Relaxed point defects in AlTlBeO4 (Pnma)

Each is one defect in a periodic cell, named by the atoms that it adds and removes. Nearby atoms may have rearranged, and its site needn't be the most stable one. Unless it was free, the lattice is the bulk crystal's, which may come from another functional.

Tl in place of one O atom (Al16Be16O63Tl17, charge +2, atomic moments summing to 0.9 μB), loosely relaxed in r2SCAN:
112
Lattice="0 -5.8751 -9.2325 0 5.8751 -9.2325 10.6978 -5.8751 0" pbc="T T T"
O 6.869 -3.129 -17.251
Tl 2.384 -1.486 -16.234
Al 5.36 -2.978 -16.095
Tl 8.305 -4.407 -16.05
O 9.198 -6.048 -14.977
O 6.056 -4.408 -15.004
O 3.821 -2.748 -14.979
O 6.011 -1.553 -15.014
O 3.89 -0.195 -14.983
O 0.613 -1.469 -14.886
O 0.795 1.468 -14.947
Be 4.532 -1.514 -14.142
Tl 2.894 -4.407 -13.976
Al 0.02 0.004 -13.862
Tl 7.804 -7.321 -13.673
Tl 7.804 -1.492 -13.674
Be 6.153 -4.407 -13.444
O 9.947 -7.34 -12.753
O 10.099 -4.407 -12.836
O 1.448 -3.118 -12.688
O 1.514 0.188 -12.701
O 1.514 2.748 -12.701
O 6.848 -5.677 -12.649
O 6.848 -3.136 -12.649
O 4.586 -1.473 -12.576
O 4.681 -4.407 -12.469
Be 0.555 -4.407 -11.986
Be 0.807 1.468 -11.9
Tl 2.424 -1.403 -11.576
Al 5.403 -5.906 -11.481
Tl 8.354 -4.406 -11.493
Al 5.403 -2.909 -11.482
Al 5.363 0.012 -11.507
Be 9.885 -7.344 -11.174
Be 9.885 -1.469 -11.174
Tl 2.681 -4.407 -10.715
O 6.023 -7.385 -10.479
O 6.024 -1.43 -10.478
O 9.158 -8.609 -10.382
O 9.177 -6.058 -10.366
O 0.466 -4.407 -10.401
O 6.162 -4.407 -10.41
O 9.177 -2.754 -10.365
O 9.158 -0.203 -10.382
O 6.106 1.468 -10.415
O 3.974 -6.105 -10.276
O 3.974 -2.709 -10.276
O 0.613 -1.474 -10.269
O 3.872 -0.169 -10.336
O 0.736 1.469 -10.328
O 0.614 4.411 -10.268
Be 4.611 -7.399 -9.521
Be 4.612 -1.415 -9.521
Tl 2.951 1.468 -9.269
Al 10.674 -8.806 -9.217
Al 10.691 -5.872 -9.239
Al 10.692 -2.941 -9.239
Al 10.674 -0.007 -9.216
Tl 7.769 -7.374 -9.126
Tl 7.769 -1.439 -9.125
Be 6.483 -4.407 -8.94
Be 6.161 1.468 -8.835
O 10.081 -10.282 -8.182
O 10.054 -4.407 -8.205
O 9.94 -7.355 -8.139
O 1.527 -5.692 -8.099
Tl 3.578 -4.407 -8.088
O 1.527 -3.122 -8.1
O 9.94 -1.458 -8.139
O 1.493 0.189 -8.088
O 1.493 2.747 -8.087
O 6.78 -5.668 -8.042
O 6.781 -3.146 -8.042
O 6.869 0.19 -8.019
O 4.669 -7.365 -7.941
O 4.67 -1.449 -7.941
O 4.734 1.468 -7.915
Be 0.801 -4.407 -7.303
Be 0.789 1.468 -7.297
Tl 2.385 -1.454 -7.002
Al 5.36 0.038 -6.863
Al 5.488 -6.034 -6.771
Tl 8.34 -4.407 -6.794
Al 5.488 -2.781 -6.772
Be 9.876 -7.373 -6.567
Be 9.876 -1.441 -6.567
O 6.041 -4.407 -5.861
O 9.165 -6.096 -5.781
O 3.891 -2.745 -5.751
O 9.164 -2.718 -5.781
O 6.012 -1.387 -5.781
O 9.199 -8.641 -5.745
O 0.613 -1.47 -5.653
O 3.821 -0.192 -5.747
O 0.717 1.468 -5.724
Be 4.532 -1.425 -4.91
Al 10.671 -5.891 -4.649
Tl 2.965 -4.407 -4.648
Al 0.02 -2.944 -4.629
Al 10.67 -2.924 -4.65
Be 6.135 -4.407 -4.24
O 9.97 -4.408 -3.677
O 9.948 -7.35 -3.52
O 6.838 -5.687 -3.464
O 6.838 -3.127 -3.464
O 1.449 0.18 -3.455
O 4.725 -4.407 -3.309
O 4.585 -1.466 -3.343
Al 5.362 -2.951 -2.274
Tl 2.424 -1.536 -2.345
Tl 8.256 -4.406 -2.191
O 3.872 -2.77 -1.103

Tl in place of one O atom (Al16Be16O63Tl17, charge +4, atomic moments summing to 0.8 μB), loosely relaxed in r2SCAN:
112
Lattice="0 -5.8751 -9.2325 0 5.8751 -9.2325 10.6978 -5.8751 0" pbc="T T T"
Al 0.007 -0.014 -18.447
O 6.873 -3.127 -17.26
Tl 2.384 -1.503 -16.216
Tl 8.319 -4.406 -16.063
Al 5.369 -2.975 -16.098
O 9.192 -6.053 -14.983
O 6.051 -4.407 -15.011
O 3.832 -2.731 -14.977
O 6.008 -1.554 -14.999
O 3.887 -0.161 -15.042
O 0.618 -1.477 -14.874
O 0.775 1.469 -14.945
Be 4.545 -1.514 -14.136
Al 0.006 0.008 -13.868
Tl 7.809 -7.322 -13.668
Tl 7.81 -1.491 -13.668
Be 6.18 -4.407 -13.466
O 10.076 -4.407 -12.833
O 9.96 -7.35 -12.749
O 6.822 -5.675 -12.657
O 6.822 -3.139 -12.658
O 1.497 0.205 -12.719
O 1.497 2.731 -12.719
O 1.508 -3.135 -12.637
O 4.556 -1.478 -12.561
O 4.594 -4.407 -12.42
Be 0.546 -4.407 -11.974
Be 0.784 1.468 -11.901
Tl 2.405 -1.342 -11.584
Al 5.41 -5.903 -11.476
Tl 8.347 -4.406 -11.489
Al 5.41 -2.913 -11.476
Al 5.348 0.01 -11.497
Be 9.895 -7.355 -11.173
Be 9.895 -1.458 -11.172
Tl 2.74 -4.408 -10.946
O 5.988 -7.363 -10.464
O 5.988 -1.453 -10.464
O 9.204 -8.645 -10.387
O 9.17 -6.076 -10.363
O 0.655 -4.407 -10.387
O 6.157 -4.408 -10.42
O 9.17 -2.737 -10.363
O 9.204 -0.168 -10.386
O 6.081 1.467 -10.414
O 0.63 -1.471 -10.264
O 3.852 -0.199 -10.32
O 0.73 1.468 -10.326
O 0.631 4.409 -10.264
O 3.922 -6.02 -10.236
O 3.921 -2.795 -10.237
Be 4.597 -7.382 -9.505
Be 4.597 -1.433 -9.506
Tl 2.947 1.468 -9.257
Al 10.69 -5.871 -9.233
Al 0.006 -2.924 -9.214
Al 10.69 -2.942 -9.233
Tl 7.78 -7.386 -9.139
Tl 7.78 -1.427 -9.138
Be 6.512 -4.407 -8.956
Be 6.155 1.468 -8.838
O 10.109 -10.282 -8.21
O 10.054 -4.407 -8.197
O 9.964 -7.361 -8.137
O 1.55 -5.684 -8.076
O 6.774 -5.669 -8.056
Tl 3.472 -4.407 -8.15
O 1.55 -3.13 -8.077
O 6.775 -3.145 -8.056
O 9.964 -1.452 -8.137
O 1.495 0.193 -8.076
O 1.495 2.743 -8.076
O 6.873 0.189 -8.027
O 4.669 -7.349 -7.938
O 4.67 -1.465 -7.938
O 4.731 1.468 -7.913
Be 0.791 -4.407 -7.285
Be 0.78 1.468 -7.288
Tl 2.384 -1.437 -6.984
Al 5.369 0.035 -6.866
Al 5.515 -6.043 -6.769
Tl 8.336 -4.407 -6.793
Al 5.516 -2.771 -6.769
Be 9.879 -7.364 -6.564
Be 9.878 -1.449 -6.564
O 6.039 -4.407 -5.871
O 9.193 -8.636 -5.75
O 9.168 -6.09 -5.773
O 3.888 -2.779 -5.81
O 9.167 -2.723 -5.773
O 6.008 -1.386 -5.765
O 3.832 -0.208 -5.744
O 0.729 1.469 -5.702
O 0.619 -1.462 -5.641
Be 4.545 -1.426 -4.904
Tl 2.878 1.469 -4.851
Tl 2.958 -4.406 -4.662
Al 10.668 -5.895 -4.634
Al 0.006 -2.947 -4.635
Al 10.667 -2.919 -4.634
Be 6.12 -4.407 -4.239
O 9.988 -4.407 -3.656
O 9.961 -7.338 -3.516
O 6.822 -5.692 -3.456
O 6.821 -3.122 -3.456
O 1.509 0.196 -3.404
O 4.704 -4.407 -3.304
O 4.556 -1.461 -3.329
Tl 2.405 -1.598 -2.351
Al 5.348 -2.95 -2.265
Tl 8.23 -4.407 -2.195
O 3.852 -2.741 -1.088
